Computed properties of Li2AgSbO4 (P-6m2)

Li2AgSbO4 was built from Na2CuNbO4 (P-6m2; itself a randomly generated crystal) by replacing Na by Li, then replacing Cu by Ag, then replacing Nb by Sb.

How was it computed?
PBEsol: plane-wave DFT (VASP), gave the structure
PET-MAD-S 1.6: machine-learned potential, relaxed for itself

Computing times, on virtual CPUs of a shared server
Method | k-points | One run
PBEsol (VASP) | 12×12×4 | 91 s on 1 CPU
r2SCAN (VASP) | 12×12×4 | 7 min on 1 CPU
PET-MAD-S 1.6 | n/a | under 1 s on 1 CPU
One run is the wall time to compute the 8-atom cell from scratch, at fixed geometry with those k-points, plus any analysis of its bands, orbitals and charges, which differs between methods.

A machine-learned potential finds that this structure, once disturbed, distorts and gains at least 202 meV per atom. The density of states is a broadened average over interpolated bands, and can be 20% or more from the value at the Fermi level itself.

Where are the atoms?
data_Li2AgSbO4
_symmetry_space_group_name_H-M 'P-6m2'
_symmetry_Int_Tables_number 187
_cell_length_a 3.645
_cell_length_b 3.645
_cell_length_c 8.889
_cell_angle_alpha 90
_cell_angle_beta 90
_cell_angle_gamma 120
loop_
_atom_site_label
_atom_site_fract_x
_atom_site_fract_y
_atom_site_fract_z
O1 0.3333 0.6667 0.5
O2 0.6667 0.3333 0.2192
O3 0 0 0
Li1 0 0 0.2733
Ag1 0.6667 0.3333 0.5
Sb1 0.6667 0.3333 0

What is known of its stability?
At 0 K, PET-MAD-S 1.6 finds it unstable against strain.

What does the calculation predict?
Formation energy (eV/atom): PBEsol gives −1.116
Volume per atom (Å³): PBEsol gives 12.79, PET-MAD-S 1.6 gives 13.16
Density of states at E_F (states/eV per atom): PBEsol gives 0.24

It has no band gap in PBEsol, and the states at the Fermi level are mainly O p and Ag d.